Relaxed structures: LaScO3/LaYO3 on Ba0.5Pb0.5Zr0.25Sn0.75O3(001)

Each layer is strained to the substrate's lattice, and an alloy is one ordered cell. In a superlattice, the layers' middles were held while the interfaces relaxed.

Bulk LaScO3, strained in its (001) plane, started from a⁻a⁻c⁻ tilts (LaScO3), relaxed in r2SCAN:
{"group": "C2/c", "cell": {"a": 9.848, "b": 5.825, "c": 5.825, "beta": 125.56}, "sites": [["La", "4e", 0, 0.2443, 0.75], ["O", "4e", 0, 0.1637, 0.25], ["O", "8f", 0.2103, 0.4475, 0.1584], ["Sc", "4d", 0.25, 0.25, 0.5]]}

Bulk LaYO3, strained in its (001) plane, started from a⁻a⁻c⁺ tilts (LaYO3), relaxed in r2SCAN:
{"group": "Pnma", "cell": {"a": 5.825, "b": 8.793, "c": 5.825}, "sites": [["La", "4c", 0.046, 0.75, 0.4808], ["O", "4c", 0.0518, 0.25, 0.1255], ["O", "8d", 0.1973, 0.0734, 0.6973], ["Y", "4a", 0, 0, 0]]}

Bulk LaYO3, strained in its (001) plane, started from a⁻a⁻c⁻ tilts (LaYO3), relaxed in r2SCAN:
{"group": "C2/c", "cell": {"a": 10.63, "b": 5.825, "c": 5.825, "beta": 123.2}, "sites": [["La", "4e", 0, 0.2211, 0.75], ["O", "4e", 0, 0.3825, 0.25], ["O", "8f", 0.1672, 0.0003, 0.1669], ["Y", "4d", 0.25, 0.25, 0.5]]}

A superlattice of the two layers (24 La, 72 O, 11 Sc and 13 Y atoms), relaxed in r2SCAN:
120
Lattice="5.825 0 0 0 5.825 0 0 0 50.5718" pbc="T T T"
O 4.115 1.094 0.424
O 4.733 4.084 0.416
O 0.618 0.21 1.958
La 5.783 2.643 2.005
O 2.299 3.131 2.022
La 2.975 5.578 2.019
O 4.126 1.189 3.578
O 4.631 4.099 3.582
Sc 2.914 2.912 4.003
Sc 0.017 5.817 3.983
O 1.213 1.71 4.418
O 1.716 4.631 4.427
La 2.87 0.244 6.002
O 3.505 2.712 6.001
La 0.051 3.158 5.996
O 5.244 5.625 5.991
O 1.201 1.722 7.58
O 1.712 4.635 7.58
Sc 0 0 7.997
Sc 2.913 2.913 7.997
O 4.113 1.19 8.415
O 4.624 4.103 8.415
O 0.588 0.199 9.997
La 5.777 2.668 9.997
O 2.325 3.111 9.997
La 2.961 5.581 9.997
O 4.113 1.19 11.578
O 4.624 4.103 11.578
Sc 0 0 11.996
Sc 2.913 2.913 11.996
O 1.201 1.722 12.414
O 1.712 4.635 12.414
La 2.864 0.244 13.996
O 3.5 2.714 13.996
La 0.048 3.157 13.996
O 5.237 5.626 13.996
O 1.196 1.723 15.585
O 1.716 4.636 15.584
Sc 2.916 2.907 15.995
Sc 5.822 5.821 15.995
O 4.106 1.178 16.403
O 4.632 4.09 16.403
O 0.576 0.19 17.997
La 5.789 2.663 17.985
O 2.335 3.105 17.996
La 2.95 5.574 17.985
O 4.117 1.189 19.559
O 4.618 4.102 19.558
Sc 2.938 2.908 20.001
Sc 5.801 5.823 20.001
O 1.212 1.707 20.398
O 1.698 4.619 20.399
La 2.836 0.254 21.953
O 3.567 2.671 22.011
La 0.078 3.17 21.953
O 5.168 5.582 22.012
O 1.123 1.796 23.534
O 1.785 4.707 23.531
Y 0.027 0.012 24.202
Y 2.885 2.924 24.201
O 4.068 1.165 24.824
O 4.667 4.079 24.826
O 0.743 0.318 26.393
La 5.698 2.658 26.38
O 2.168 3.231 26.393
La 3.04 5.57 26.38
O 4.073 1.169 27.93
O 4.664 4.082 27.93
Y 0.004 0.009 28.587
Y 2.909 2.922 28.587
O 1.158 1.762 29.245
O 1.754 4.675 29.245
La 2.799 0.272 30.789
O 3.645 2.615 30.786
La 0.113 3.184 30.789
O 5.093 5.528 30.786
O 1.149 1.763 32.339
O 1.763 4.676 32.339
Y 0 0 32.985
Y 2.913 2.913 32.985
O 4.062 1.149 33.63
O 4.676 4.062 33.63
O 0.731 0.302 35.183
La 5.713 2.645 35.183
O 2.182 3.214 35.183
La 3.025 5.557 35.183
O 4.062 1.149 36.736
O 4.676 4.062 36.736
Y 0 0 37.382
Y 2.913 2.913 37.382
O 1.149 1.763 38.027
O 1.763 4.676 38.027
La 2.8 0.268 39.58
O 3.643 2.611 39.58
La 0.112 3.18 39.58
O 5.094 5.523 39.58
O 1.151 1.76 41.129
O 1.758 4.675 41.131
Y 0.001 0.001 41.784
Y 2.906 2.914 41.779
O 4.068 1.16 42.43
O 4.663 4.072 42.432
O 0.733 0.306 43.99
La 5.691 2.646 43.984
O 2.162 3.218 43.972
La 3.029 5.56 43.977
O 4.065 1.155 45.524
O 4.651 4.074 45.534
Y 5.824 0.001 46.193
Y 2.882 2.906 46.161
O 1.141 1.755 46.862
O 1.748 4.665 46.862
O 3.616 2.619 48.32
La 2.799 0.245 48.411
La 0.086 3.176 48.422
O 5.117 5.545 48.41
O 1.107 1.701 49.998
O 1.682 4.69 49.982
Y 2.936 2.905 50.457
Sc 5.797 5.813 50.472
